Relaxed structures from a DFT study of these cases:
- an O vacancy with 2 N in place of 2 O beside it near the interface of amorphous HfO2 on amorphous In2O3
- an O vacancy near the interface of amorphous HfO2 on amorphous In2O3

They can include metastable forms and reference structures, such as a clean host or a free molecule. Learned potentials proposed many of the starting structures, and made any amorphous part.

A periodic cell (Hf40In52N2O155, charge -2), relaxed in r2SCAN:
249
Lattice="11 0 0 0 11 0 0 0 26.2338" pbc="T T T"
O 9.502 7.12 0.243
Hf 7.699 8.136 0.224
O 5.832 9.462 0.217
Hf 5.55 5.489 0.333
O 0.004 4.563 0.396
O 3.872 6.472 0.516
In 9.826 0.231 0.625
O 1.056 0.812 0.556
In 1.794 5.708 0.632
O 7.724 0.845 0.711
O 2.718 3.678 0.975
O 2.798 9.662 1.101
In 5.73 0.33 1.384
In 0.762 2.905 1.425
In 4.337 8.294 1.471
O 3.775 1.26 1.577
O 6.465 7.179 1.618
O 8.662 9.317 1.653
O 9.891 1.984 1.869
In 10.719 8.327 1.921
In 7.926 2.896 2.051
O 5.568 4.595 2.09
O 1.52 7.268 2.101
In 2.129 0.133 2.458
O 6.105 2.009 2.607
In 4.186 3.048 2.701
O 1.027 4.754 2.876
O 8.267 4.798 2.904
O 0.191 10.185 3.055
O 5.612 10.104 3.162
O 1.368 1.939 3.273
O 4.275 7.438 3.414
In 7.502 9.177 3.35
In 6.489 5.928 3.452
In 10.149 5.318 3.613
O 10.031 7.444 3.74
In 2.361 6.418 3.813
In 10.266 1.398 3.905
O 8.238 2.036 4.071
O 3.501 4.476 4.177
O 7.162 7.564 4.505
O 2.692 10.521 4.475
In 6.347 0.937 4.558
O 4.363 1.955 4.627
O 10.431 3.4 4.719
In 1.573 3.579 4.666
In 4.248 8.998 4.868
O 7.938 10.469 4.896
In 0.805 9.568 5.043
O 2.253 8.019 5.3
O 6.436 4.959 5.386
In 8.321 3.543 5.571
O 1.273 5.558 5.567
O 10.729 0.45 5.685
O 9.243 5.464 5.674
In 8.967 7.497 5.657
In 4.813 3.666 5.811
In 3.227 0.814 6.127
O 5.123 10.627 6.13
O 6.7 2.349 6.225
O 1.861 2.514 6.435
O 10.383 8.86 6.483
O 4.632 7.849 6.654
In 9.015 10.523 6.66
In 10.778 4.922 7.034
In 2.652 6.695 7.011
In 6.042 6.273 7.128
O 4.203 5.132 7.245
O 7.583 7.849 7.197
O 9.662 3.06 7.397
In 0.364 1.538 7.537
O 4.239 2.266 7.456
O 1.902 10.823 7.596
In 6.034 1.303 7.874
In 5.763 9.261 7.879
O 1.605 4.992 8.133
O 7.436 10.71 8.065
O 10.113 6.451 8.32
O 10.158 0.059 8.41
In 2.991 3.55 8.512
O 7.324 5.089 8.558
O 1.748 7.661 8.623
In 0.399 9.223 8.58
O 4.742 10.872 8.994
In 8.276 7.109 9.089
O 5.954 7.565 9.138
In 8.746 3.419 9.317
O 1.572 2.087 9.367
In 2.703 0.244 9.589
O 6.68 2.313 9.608
In 0.733 6.031 9.722
O 9.573 8.818 9.705
O 10.511 4.283 9.918
In 8.656 10.768 9.993
In 6.078 4.431 10.134
O 4.092 4.069 10.173
O 1.359 9.931 10.491
O 9.4 1.74 10.647
In 5.659 0.744 10.842
O 6.766 9.972 10.814
In 0.459 2.854 11.074
O 7.885 4.226 11.248
O 7.917 7.226 11.204
In 5.743 7.951 11.18
O 3.679 0.928 11.351
O 3.635 7.371 11.441
O 1.682 4.719 11.462
O 0.468 7.119 11.472
O 5.739 5.78 11.761
In 9.679 8.244 11.774
In 3.663 5.253 11.921
In 2.023 8.562 11.922
O 9.04 10.277 12.143
In 8.337 2.559 12.368
O 6.73 1.217 12.551
O 1.071 1.613 12.768
O 10.277 3.657 12.826
In 7.66 5.752 12.782
In 0.278 5.467 12.928
O 5.864 8.765 13.149
In 10.607 0.045 13.244
In 3.272 1.829 13.158
O 4.434 3.533 13.179
O 0.155 9.025 13.27
In 7.221 10.31 13.307
O 9.477 6.747 13.384
O 3.062 8.96 13.709
O 9.31 1.63 14.008
O 7.283 3.78 14.109
O 3.916 5.923 14.107
O 1.55 4.074 14.273
O 6.499 6.302 14.511
Hf 4.578 7.846 14.526
Hf 0.209 2.691 14.594
O 0.767 6.479 14.701
N 3.769 0.668 14.819
Hf 5.334 4.423 14.758
O 8.696 9.303 14.901
Hf 10.352 7.94 14.965
O 0.489 0.556 15.118
In 2.217 10.315 15.073
O 7.027 0.56 15.225
Hf 8.056 2.423 15.534
O 9.767 3.773 15.637
Hf 2.403 5.632 15.575
O 0.919 8.834 15.806
O 5.892 8.499 15.914
O 3.596 3.924 15.963
Hf 5.115 0.979 16.241
O 5.971 2.824 16.188
O 9.146 6.622 16.194
N 3.251 7.467 16.217
Hf 7.064 7.032 16.434
O 9.197 1.108 16.614
O 0.959 2.478 16.576
Hf 8.178 10.342 16.597
O 5.697 5.489 16.675
Hf 9.41 4.878 17.268
O 10.164 9.869 17.253
Hf 0.136 0.749 17.385
O 8.047 3.408 17.429
O 1.709 5.115 17.407
O 6.178 10.716 17.445
Hf 2.021 8.39 17.459
O 1.871 10.493 17.508
Hf 2.584 3.171 17.621
O 3.821 1.296 17.747
O 7.902 8.513 17.709
Hf 6.257 4.169 17.997
O 0.379 7.378 18.148
O 7.629 5.77 18.252
O 4.407 3.634 18.54
O 10.566 4.441 18.794
O 1.489 1.602 18.929
Hf 9.845 8.676 18.867
O 8.332 10.533 18.857
O 10.097 1.53 19.064
Hf 6.512 9.693 19.108
O 3 9.051 19.214
Hf 2.956 0.158 19.31
O 5.814 7.833 19.303
Hf 1.139 5.802 19.418
O 2.107 3.863 19.626
O 3.054 6.338 19.554
O 8.973 7.271 19.97
O 4.915 10.635 19.954
Hf 0.227 2.902 20.113
O 6.15 4.504 20.105
Hf 7.108 6.44 20.266
O 10.474 9.93 20.264
Hf 8.907 0.643 20.45
Hf 4.094 3.652 20.515
Hf 3.981 7.722 20.475
O 7.167 1.809 20.597
O 3.696 1.695 20.739
O 0.473 7.433 20.662
O 7.145 10.218 21.075
O 0.268 4.906 21.184
O 1.923 10.761 21.194
O 9.56 2.511 21.338
O 8.435 5.144 21.283
O 5.437 6.739 21.503
Hf 5.617 0.757 21.564
Hf 0.851 9.111 21.74
Hf 7.436 3.506 21.826
O 3.192 4.714 21.947
Hf 9.876 6.544 21.863
O 1.078 2.465 21.973
O 7.778 7.584 22.05
O 2.767 8.07 22.037
O 5.359 2.848 22.159
O 9.292 0.135 22.386
O 9.999 8.54 22.645
O 4.231 10.928 22.731
Hf 2.445 1.051 22.812
Hf 8.024 9.564 22.893
Hf 1.307 4.436 23.015
O 6.432 4.816 23.144
O 0.653 6.457 23.195
Hf 10.209 1.796 23.289
Hf 6.438 6.827 23.406
O 6.756 0.329 23.499
O 8.18 2.77 23.501
Hf 4.419 4.393 23.604
O 6.131 8.851 23.631
O 0.785 0.592 23.796
O 2.978 2.815 23.794
O 1.148 9.033 23.821
O 9.228 6.276 23.897
O 10.736 3.664 23.994
O 4.531 6.436 23.963
Hf 2.6 7.299 24.009
O 2.496 5.213 24.479
Hf 5.006 10.301 24.55
Hf 10.461 7.876 24.693
O 8.557 9.005 24.801
O 3.114 0.43 24.861
O 3.509 8.912 24.89
O 9.355 1.128 25.014
Hf 7.422 1.78 25.113
In 9.399 4.782 25.369
O 6.884 6.538 25.409
O 4.985 3.885 25.483
O 5.472 1.133 25.573
O 1.266 7.348 25.608
Hf 1.782 10.077 25.58
In 3.538 2.24 25.873
O 7.837 3.589 26.168
O 10.863 9.476 26.23

A periodic cell (Hf40In52N2O155, charge +3, net moment 1 μB), relaxed in r2SCAN:
249
Lattice="11 0 0 0 11 0 0 0 26.2338" pbc="T T T"
O 10.855 9.462 0.024
Hf 7.689 8.125 0.226
O 9.496 7.14 0.305
O 5.813 9.461 0.253
Hf 5.564 5.455 0.354
O 1.061 0.77 0.55
O 10.964 4.534 0.471
In 1.824 5.617 0.535
In 9.767 0.184 0.609
O 3.871 6.421 0.572
O 7.704 0.856 0.717
O 2.695 3.631 0.974
O 2.706 9.561 1.176
In 0.746 2.786 1.278
In 5.737 0.327 1.395
In 4.354 8.281 1.423
O 3.782 1.232 1.582
O 6.467 7.184 1.657
O 8.632 9.351 1.674
O 9.89 1.929 1.856
In 10.653 8.365 1.92
In 7.936 2.874 2.048
O 5.576 4.58 2.126
O 1.478 7.213 2.112
In 2.134 0.14 2.463
O 6.117 1.998 2.637
In 4.188 3.029 2.704
O 1.103 5.072 2.864
O 8.271 4.764 2.958
O 0.21 10.194 3.082
O 1.4 2.028 3.213
O 5.62 10.145 3.224
O 4.26 7.518 3.414
In 7.48 9.168 3.363
In 6.522 5.923 3.454
In 10.144 5.37 3.58
O 10.039 7.481 3.748
In 10.311 1.429 3.883
In 2.461 6.461 3.895
O 8.283 2.039 4.092
O 3.516 4.487 4.178
O 7.189 7.553 4.522
O 2.688 10.573 4.498
In 6.37 0.956 4.564
O 4.369 1.987 4.645
O 10.492 3.467 4.598
In 1.599 3.627 4.659
In 4.261 9.068 4.869
O 7.932 10.459 4.912
In 0.818 9.604 5.061
O 2.269 8.065 5.336
O 6.457 4.987 5.403
In 8.342 3.585 5.532
O 1.34 5.576 5.615
O 10.743 0.498 5.678
O 9.297 5.479 5.678
In 8.992 7.511 5.67
In 4.836 3.696 5.817
In 3.231 0.866 6.134
O 6.722 2.381 6.216
O 5.13 10.676 6.152
O 1.854 2.563 6.437
O 10.39 8.9 6.477
O 4.659 7.893 6.64
In 9.028 10.569 6.642
In 10.818 4.961 7.064
In 6.066 6.312 7.126
In 2.685 6.741 7.06
O 4.231 5.172 7.25
O 7.616 7.869 7.202
O 9.687 3.098 7.365
In 0.376 1.568 7.54
O 4.244 2.307 7.458
O 1.912 10.867 7.592
In 6.038 1.333 7.852
In 5.789 9.299 7.864
O 7.45 10.745 8.047
O 1.638 5.05 8.179
O 10.155 6.517 8.311
O 10.169 0.082 8.393
In 2.999 3.585 8.518
O 7.332 5.119 8.567
In 0.386 9.237 8.588
O 1.77 7.714 8.658
O 4.759 10.909 8.988
In 8.311 7.131 9.091
O 5.966 7.598 9.105
In 8.734 3.445 9.296
O 1.577 2.122 9.377
In 2.709 0.274 9.575
O 6.695 2.343 9.58
O 9.59 8.837 9.724
In 0.738 6.076 9.756
O 10.5 4.325 9.87
In 8.686 10.789 9.979
In 6.081 4.452 10.145
O 4.098 4.053 10.194
O 1.362 9.973 10.486
O 9.398 1.776 10.629
In 5.678 0.76 10.819
O 6.809 9.998 10.801
In 0.422 2.915 11.063
In 5.768 7.946 11.135
O 7.886 4.252 11.247
O 7.933 7.229 11.193
O 3.695 0.877 11.361
O 3.657 7.37 11.389
O 1.645 4.774 11.488
O 0.468 7.187 11.509
O 5.737 5.794 11.775
In 9.675 8.258 11.828
In 3.651 5.27 11.913
In 2.067 8.579 11.855
O 9.115 10.283 12.103
In 8.334 2.592 12.372
O 6.751 1.225 12.517
O 1.05 1.657 12.758
O 10.256 3.691 12.827
In 7.669 5.778 12.792
In 0.218 5.527 12.971
In 3.184 1.89 13.064
O 5.916 8.756 13.09
In 10.611 0.08 13.241
O 4.397 3.521 13.173
In 7.272 10.313 13.237
O 9.46 6.825 13.437
O 0.284 9.114 13.459
O 3.171 8.945 13.625
O 9.317 1.631 14.004
O 7.256 3.759 14.13
O 3.886 5.91 14.112
O 1.505 4.094 14.279
Hf 4.694 7.81 14.42
O 6.457 6.292 14.505
Hf 0.173 2.696 14.617
N 3.646 0.593 14.739
Hf 5.307 4.398 14.761
O 0.707 6.511 14.755
O 8.626 9.289 14.776
In 2.093 10.122 14.918
O 0.523 0.529 15.141
O 6.978 0.536 15.155
Hf 10.361 8.045 15.156
Hf 8.034 2.391 15.546
Hf 2.341 5.585 15.538
O 9.73 3.752 15.645
O 3.552 3.896 15.942
O 5.851 8.47 15.895
O 1.156 8.678 15.989
Hf 5.109 0.935 16.244
O 5.932 2.77 16.194
O 9.115 6.629 16.223
N 3.267 7.54 16.201
Hf 7.037 6.993 16.455
Hf 8.114 10.278 16.511
O 9.169 1.021 16.602
O 0.911 2.454 16.59
O 5.631 5.457 16.682
O 10.065 9.594 16.952
Hf 9.374 4.863 17.279
Hf 0.123 0.735 17.393
O 8.011 3.38 17.429
O 1.663 5.11 17.363
O 6.173 10.746 17.411
O 3.657 1.181 17.548
Hf 2.532 3.205 17.643
O 7.784 8.498 17.696
Hf 2.122 8.322 17.756
O 1.579 10.354 17.919
Hf 6.218 4.124 18.007
O 7.587 5.749 18.234
O 0.342 7.399 18.198
O 4.401 3.439 18.555
O 10.54 4.44 18.798
Hf 9.758 8.684 18.808
O 8.372 10.489 18.803
O 1.528 1.718 18.927
O 10.127 1.499 19.064
Hf 6.489 9.738 19.121
O 3.311 9.166 19.249
O 2.874 6.663 19.255
Hf 2.941 0.214 19.387
Hf 1.044 5.816 19.446
O 5.817 7.887 19.393
O 2.131 3.983 19.639
O 8.99 7.247 19.936
O 5.004 10.918 19.855
Hf 0.226 2.909 20.138
O 6.104 4.507 20.077
Hf 7.106 6.435 20.258
O 10.415 9.877 20.259
Hf 8.919 0.615 20.447
Hf 4.088 3.628 20.542
Hf 3.971 7.682 20.514
O 7.201 1.815 20.621
O 0.486 7.401 20.746
O 3.598 1.717 20.846
O 7.149 10.217 21.064
O 0.23 4.888 21.211
O 1.889 10.742 21.182
O 9.576 2.481 21.341
O 8.417 5.138 21.278
O 5.417 6.67 21.503
Hf 5.642 0.788 21.587
Hf 7.449 3.501 21.847
Hf 0.793 9.115 21.765
O 3.198 4.766 21.941
Hf 9.855 6.534 21.892
O 1.077 2.466 21.987
O 7.769 7.567 22.042
O 2.753 8.068 22.044
O 5.368 2.853 22.154
O 9.298 0.113 22.386
O 9.976 8.518 22.682
O 4.237 10.893 22.713
Hf 2.458 1.042 22.807
Hf 8.023 9.549 22.9
Hf 1.302 4.421 23.027
O 6.434 4.798 23.183
O 0.627 6.425 23.247
Hf 10.223 1.767 23.289
Hf 6.431 6.81 23.412
O 6.764 0.326 23.507
O 8.21 2.79 23.522
Hf 4.421 4.396 23.614
O 6.134 8.838 23.642
O 0.791 0.557 23.785
O 2.99 2.81 23.786
O 9.202 6.253 23.937
O 1.133 8.999 23.85
O 10.771 3.625 24.043
O 4.518 6.434 23.972
Hf 2.59 7.293 24.018
O 2.488 5.198 24.515
Hf 5.001 10.291 24.538
Hf 10.452 7.841 24.724
O 8.555 9 24.822
O 3.115 0.405 24.867
O 3.504 8.892 24.935
O 9.349 1.116 25.019
Hf 7.417 1.771 25.103
In 9.395 4.711 25.351
O 6.856 6.548 25.431
O 4.974 3.875 25.501
O 5.471 1.116 25.573
O 1.266 7.327 25.649
Hf 1.775 10.051 25.58
In 3.566 2.217 25.858
O 7.816 3.587 26.195

A periodic cell (Hf40In52N2O155, charge +3, net moment 1 μB), relaxed in r2SCAN:
249
Lattice="11 0 0 0 11 0 0 0 26.2338" pbc="T T T"
O 10.87 9.491 0.007
Hf 7.706 8.146 0.242
O 5.825 9.469 0.243
Hf 5.545 5.502 0.346
O 9.515 7.147 0.271
O 10.99 4.581 0.426
O 3.86 6.476 0.527
In 9.827 0.239 0.635
O 1.062 0.835 0.558
O 7.729 0.874 0.74
In 1.781 5.719 0.663
O 2.722 3.694 0.979
O 2.789 9.701 1.099
In 5.729 0.345 1.389
In 0.771 2.905 1.405
In 4.298 8.309 1.441
O 3.785 1.284 1.577
O 6.487 7.189 1.65
O 8.661 9.342 1.676
O 9.912 1.989 1.883
In 10.719 8.349 1.921
In 7.937 2.862 2.055
O 5.569 4.614 2.107
O 1.521 7.302 2.12
In 2.134 0.158 2.458
O 6.104 2.021 2.639
In 4.189 3.064 2.705
O 1.029 4.789 2.896
O 8.241 4.7 3.098
O 0.195 10.211 3.074
O 5.624 10.156 3.214
O 1.385 1.967 3.282
O 4.259 7.49 3.409
In 7.489 9.172 3.353
In 6.472 5.945 3.465
In 10.157 5.349 3.62
In 2.364 6.446 3.82
O 10.024 7.47 3.757
In 10.306 1.418 3.912
O 8.267 1.962 4.08
O 3.506 4.5 4.183
O 7.154 7.571 4.526
O 2.679 10.547 4.502
In 6.347 0.937 4.559
O 4.349 1.977 4.648
In 1.582 3.604 4.666
O 10.439 3.424 4.759
In 4.236 9.036 4.862
In 0.79 9.572 5.035
O 7.892 10.414 4.957
O 2.24 8.043 5.319
In 8.287 3.598 5.444
O 6.401 5.002 5.413
O 1.293 5.579 5.587
O 10.74 0.468 5.702
O 9.232 5.491 5.689
In 8.95 7.521 5.671
In 4.8 3.689 5.815
In 3.21 0.851 6.133
O 6.706 2.388 6.201
O 5.107 10.666 6.166
O 1.854 2.555 6.461
O 10.371 8.883 6.49
O 4.621 7.881 6.64
In 9.018 10.562 6.658
In 10.772 4.926 7.005
In 2.63 6.721 7.022
In 6.013 6.306 7.13
O 7.559 7.861 7.227
O 4.176 5.162 7.257
In 0.347 1.574 7.543
O 4.231 2.298 7.472
O 9.683 3.087 7.452
O 1.899 10.863 7.633
In 6.032 1.334 7.842
In 5.75 9.299 7.854
O 7.436 10.745 8.071
O 1.561 5.017 8.168
O 10.118 6.476 8.288
O 10.162 0.074 8.412
In 2.963 3.586 8.498
O 7.289 5.14 8.59
In 0.399 9.248 8.586
O 1.764 7.697 8.664
O 4.747 10.909 9.012
In 8.299 7.119 9.075
O 5.849 7.627 9.138
In 8.716 3.475 9.325
O 1.538 2.135 9.393
In 2.693 0.293 9.595
O 6.663 2.352 9.582
In 0.689 6.083 9.728
O 9.584 8.826 9.714
In 8.682 10.792 9.976
In 6.027 4.447 10.134
O 10.41 4.409 10.052
O 4.036 4.122 10.181
O 1.352 9.981 10.525
O 9.378 1.787 10.644
In 5.665 0.77 10.813
O 6.807 10.002 10.847
In 0.395 2.908 11.069
O 7.913 7.23 11.174
In 5.787 7.978 11.156
O 3.683 0.957 11.349
O 7.808 4.226 11.281
O 1.642 4.772 11.509
O 0.461 7.193 11.499
O 5.688 5.841 11.732
In 9.651 8.259 11.806
In 3.629 5.277 11.952
O 3.644 7.462 11.979
In 1.948 8.671 12.014
O 9.113 10.296 12.102
In 8.306 2.567 12.394
O 6.71 1.218 12.532
O 1.036 1.645 12.766
In 7.637 5.769 12.755
O 10.228 3.671 12.869
In 0.169 5.515 12.911
In 3.171 1.949 13.056
O 5.881 8.759 13.118
In 10.642 0.05 13.231
O 4.39 3.589 13.167
In 7.255 10.312 13.219
O 9.42 6.81 13.411
O 0.169 9.038 13.457
O 3.067 9.354 13.722
O 9.316 1.601 14.017
O 7.237 3.664 14.146
O 1.514 4.036 14.245
Hf 4.416 7.93 14.247
O 3.899 5.925 14.272
O 6.547 6.178 14.508
Hf 0.136 2.679 14.611
N 3.695 0.783 14.785
Hf 5.324 4.391 14.796
O 0.609 6.409 14.766
O 8.502 9.209 14.763
Hf 10.285 7.954 15.105
O 0.46 0.524 15.151
O 7.001 0.552 15.179
In 2.172 10.389 15.286
Hf 2.275 5.475 15.505
Hf 8.05 2.398 15.57
O 9.736 3.749 15.671
O 3.546 3.811 15.941
O 5.513 8.316 15.869
O 1.427 8.489 15.86
N 2.727 7.676 15.961
O 9.07 6.628 16.214
Hf 5.156 0.975 16.28
O 5.965 2.792 16.252
Hf 6.902 7.004 16.377
Hf 8.146 10.269 16.477
O 9.207 1 16.621
O 0.925 2.433 16.597
O 5.567 5.45 16.702
O 10.129 9.455 16.806
Hf 9.347 4.896 17.288
Hf 0.123 0.777 17.425
O 1.703 5.076 17.372
O 6.193 10.702 17.384
O 8.027 3.386 17.462
O 3.713 1.195 17.616
O 7.719 8.51 17.602
Hf 2.564 3.175 17.662
O 1.703 10.363 17.653
Hf 2.122 8.298 17.845
Hf 6.233 4.143 18.029
O 7.554 5.777 18.217
O 0.364 7.388 18.174
O 4.409 3.478 18.57
Hf 9.755 8.66 18.741
O 10.546 4.47 18.789
O 8.443 10.446 18.756
O 1.518 1.663 18.937
O 10.11 1.544 19.056
Hf 6.527 9.721 19.1
O 2.894 6.686 19.204
O 3.238 9.182 19.324
Hf 2.989 0.229 19.42
O 5.8 7.9 19.385
Hf 1.065 5.782 19.45
O 2.135 3.954 19.643
O 8.985 7.273 19.895
O 5.035 10.882 19.855
O 6.122 4.512 20.094
O 10.533 9.855 20.12
Hf 0.229 2.914 20.159
Hf 7.114 6.443 20.262
Hf 8.921 0.625 20.428
Hf 3.985 7.662 20.539
O 7.22 1.818 20.589
Hf 4.123 3.624 20.561
O 0.516 7.366 20.728
O 3.624 1.705 20.827
O 7.21 10.228 21.022
O 0.248 4.871 21.204
O 8.44 5.144 21.246
O 1.9 10.758 21.201
O 9.577 2.488 21.341
O 5.437 6.684 21.504
Hf 5.679 0.776 21.598
Hf 0.825 9.101 21.737
Hf 7.472 3.506 21.839
O 3.229 4.797 21.903
Hf 9.873 6.533 21.89
O 1.087 2.457 21.981
O 7.786 7.575 22.017
O 2.76 8.056 22.043
O 5.394 2.839 22.142
O 9.364 0.096 22.33
O 9.998 8.526 22.633
O 4.255 10.902 22.702
Hf 2.476 1.053 22.822
Hf 8.048 9.556 22.889
Hf 1.32 4.425 23.039
O 6.45 4.812 23.148
O 0.618 6.422 23.242
Hf 10.229 1.769 23.3
Hf 6.486 6.818 23.432
O 6.792 0.33 23.464
O 8.214 2.78 23.513
Hf 4.431 4.432 23.617
O 6.148 8.851 23.607
O 0.814 0.588 23.826
O 2.993 2.847 23.759
O 1.14 9.021 23.825
O 9.181 6.271 23.902
O 10.765 3.637 24.016
O 4.564 6.461 23.983
Hf 2.605 7.308 24.043
O 2.527 5.223 24.471
Hf 5.018 10.293 24.541
Hf 10.466 7.867 24.713
O 3.145 0.456 24.846
O 8.56 8.992 24.794
O 3.508 8.931 24.904
O 9.346 1.083 25.001
Hf 7.437 1.789 25.124
In 9.413 4.757 25.352
O 6.886 6.552 25.437
O 5 3.895 25.486
O 5.498 1.125 25.56
O 1.268 7.341 25.625
Hf 1.772 10.122 25.559
In 3.562 2.26 25.868
O 7.862 3.584 26.192

A periodic cell (Hf40In52N2O155, charge +3, net moment 1 μB), relaxed in r2SCAN:
249
Lattice="11 0 0 0 11 0 0 0 26.2338" pbc="T T T"
O 10.868 9.501 0.016
Hf 7.681 8.178 0.247
O 5.828 9.507 0.224
Hf 5.437 5.569 0.273
O 9.495 7.163 0.281
O 1.057 0.851 0.544
O 10.921 4.599 0.488
O 3.761 6.552 0.519
In 9.8 0.233 0.631
O 7.713 0.874 0.741
In 1.714 5.747 0.781
O 2.686 3.72 0.959
O 2.788 9.742 1.104
In 5.708 0.382 1.369
In 0.755 2.889 1.356
In 4.29 8.351 1.469
O 3.774 1.326 1.563
O 6.397 7.285 1.653
O 8.657 9.357 1.681
O 9.903 1.985 1.865
In 10.706 8.392 1.93
In 7.937 2.88 2.028
O 5.512 4.678 2.04
O 1.517 7.391 2.175
In 2.136 0.19 2.456
O 6.094 2.069 2.616
In 4.179 3.111 2.677
O 1.058 4.869 2.897
O 8.218 4.732 3.05
O 0.184 10.256 3.089
O 5.596 10.19 3.189
O 1.383 2.005 3.257
In 7.44 9.191 3.33
In 6.441 5.963 3.417
O 4.236 7.516 3.439
In 10.139 5.348 3.565
O 10.024 7.462 3.732
In 10.303 1.425 3.888
In 2.348 6.499 3.869
O 8.266 1.992 4.06
O 3.511 4.524 4.181
In 6.351 0.969 4.526
O 7.146 7.573 4.488
O 2.685 10.57 4.485
O 4.352 1.999 4.624
In 1.583 3.635 4.648
O 10.443 3.448 4.694
In 4.231 9.057 4.879
O 7.896 10.435 4.922
In 0.81 9.619 5.046
In 8.301 3.618 5.434
O 6.411 5.012 5.373
O 2.243 8.084 5.387
O 1.326 5.596 5.618
In 8.966 7.533 5.6
O 10.739 0.5 5.694
O 9.258 5.501 5.684
In 4.808 3.707 5.795
In 3.222 0.882 6.099
O 5.125 10.68 6.131
O 6.712 2.409 6.179
O 1.86 2.589 6.45
O 10.385 8.895 6.472
In 9.025 10.569 6.627
O 4.642 7.888 6.652
In 10.797 4.957 7.017
In 6.054 6.307 7.089
In 2.658 6.742 7.075
O 7.613 7.874 7.154
O 4.209 5.169 7.26
O 9.707 3.1 7.417
In 0.359 1.593 7.532
O 4.243 2.292 7.455
O 1.91 10.877 7.576
In 6.05 1.33 7.803
In 5.813 9.3 7.806
O 7.463 10.75 8.045
O 1.6 5.056 8.191
O 10.158 6.484 8.325
O 10.176 0.082 8.392
In 2.979 3.591 8.473
In 0.387 9.248 8.541
O 7.325 5.108 8.552
O 1.767 7.717 8.733
In 8.306 7.111 9.027
O 4.788 10.88 8.961
O 6.013 7.6 9.059
In 8.757 3.44 9.306
O 1.559 2.146 9.382
In 2.726 0.316 9.518
O 6.72 2.322 9.545
O 9.584 8.827 9.693
In 0.697 6.06 9.779
O 10.47 4.347 9.999
In 8.719 10.795 9.974
In 6.073 4.413 10.105
O 4.089 4.016 10.167
O 1.366 10.014 10.462
O 9.428 1.754 10.668
In 5.711 0.743 10.761
O 6.867 9.988 10.828
In 0.452 2.921 11.113
In 5.826 7.893 11.07
O 7.862 4.203 11.242
O 7.944 7.152 11.156
O 3.745 7.277 11.244
O 3.725 0.892 11.275
O 1.633 4.822 11.544
O 0.478 7.244 11.565
In 2.199 8.52 11.584
O 5.743 5.748 11.772
In 9.634 8.226 11.754
In 3.663 5.209 11.886
O 9.162 10.226 12.148
In 8.352 2.575 12.383
O 6.752 1.223 12.488
O 1.082 1.674 12.819
In 7.65 5.705 12.78
O 10.259 3.724 12.883
In 0.232 5.591 13.037
O 5.916 8.706 13.016
In 3.329 1.766 13.077
O 4.362 3.53 13.159
In 7.23 10.313 13.204
In 10.619 0.093 13.286
O 9.434 6.809 13.418
O 3.048 8.721 13.5
O 0.264 9.2 13.851
O 9.33 1.622 14.021
O 7.244 3.721 14.141
O 3.842 5.887 14.165
Hf 4.698 7.764 14.266
O 1.368 4.247 14.362
O 6.427 6.26 14.478
N 3.793 0.497 14.634
Hf 0.148 2.7 14.643
In 2.154 10.207 14.644
Hf 5.272 4.345 14.769
O 8.365 9.153 14.766
O 0.706 6.713 14.954
Hf 10.104 7.991 15.122
O 6.999 0.521 15.157
O 0.579 0.56 15.213
Hf 7.991 2.346 15.563
Hf 2.293 5.563 15.56
O 9.677 3.708 15.677
O 3.495 3.855 15.929
O 5.582 8.321 15.916
Hf 4.987 0.882 16.187
O 5.879 2.733 16.163
O 8.99 6.522 16.192
N 3.106 7.619 16.24
O 2.79 8.949 16.257
Hf 6.928 6.954 16.45
Hf 8.075 10.256 16.496
O 9.203 0.946 16.593
O 0.871 2.526 16.626
O 5.558 5.407 16.68
O 10.07 9.335 16.762
Hf 9.296 4.814 17.305
O 6.133 10.65 17.341
Hf 0.157 0.78 17.4
O 1.728 5.124 17.416
O 7.962 3.303 17.462
O 3.572 1.097 17.584
O 7.704 8.46 17.649
Hf 2.532 3.182 17.662
Hf 6.175 4.075 18.007
Hf 2.162 8.359 18.085
O 1.369 10.255 18.116
O 7.52 5.713 18.22
O 0.394 7.421 18.179
O 4.388 3.366 18.567
O 8.403 10.438 18.733
O 10.534 4.449 18.783
Hf 9.764 8.67 18.781
O 1.511 1.718 18.937
O 10.113 1.509 19.049
Hf 6.472 9.73 19.094
O 2.892 6.677 19.336
Hf 2.939 0.251 19.452
Hf 1.048 5.785 19.457
O 5.784 7.896 19.46
O 3.299 9.18 19.499
O 2.127 3.972 19.654
O 5.024 10.96 19.819
O 9.011 7.211 19.855
O 6.07 4.512 20.062
Hf 0.209 2.909 20.156
Hf 7.109 6.428 20.252
O 10.36 9.838 20.273
Hf 8.924 0.591 20.429
O 7.211 1.81 20.592
Hf 4.096 3.62 20.558
O 0.516 7.407 20.741
Hf 4.002 7.606 20.684
O 3.558 1.71 20.866
O 7.177 10.226 21.018
O 0.226 4.891 21.2
O 1.829 10.762 21.231
O 9.567 2.477 21.33
O 8.412 5.137 21.257
Hf 5.663 0.775 21.585
O 5.479 6.623 21.581
Hf 7.464 3.483 21.836
Hf 0.795 9.107 21.806
O 3.236 4.827 21.892
Hf 9.851 6.543 21.894
O 1.06 2.472 21.997
O 7.803 7.587 21.982
O 5.378 2.841 22.122
O 2.753 8.018 22.151
O 9.312 0.122 22.371
O 9.982 8.527 22.686
O 4.238 10.879 22.683
Hf 2.47 1.061 22.822
Hf 8.025 9.561 22.886
Hf 1.296 4.441 23.042
O 6.469 4.769 23.189
Hf 10.221 1.773 23.3
O 0.526 6.404 23.284
O 6.765 0.307 23.463
O 8.213 2.751 23.497
Hf 6.597 6.769 23.466
Hf 4.435 4.442 23.6
O 6.148 8.806 23.615
O 2.985 2.859 23.749
O 0.805 0.576 23.831
O 9.057 6.279 23.89
O 1.132 8.999 23.882
O 10.751 3.649 24.039
O 4.647 6.429 24.115
Hf 2.626 7.303 24.145
O 2.536 5.231 24.431
Hf 5.026 10.289 24.529
Hf 10.444 7.866 24.74
O 3.149 0.47 24.83
O 8.537 9.007 24.806
O 3.508 8.947 24.944
O 9.347 1.088 25.009
Hf 7.434 1.787 25.118
In 9.387 4.777 25.355
O 5.49 1.14 25.541
O 4.971 3.9 25.484
O 6.918 6.535 25.494
Hf 1.766 10.162 25.56
O 1.224 7.291 25.658
In 3.554 2.282 25.849
O 7.872 3.558 26.169
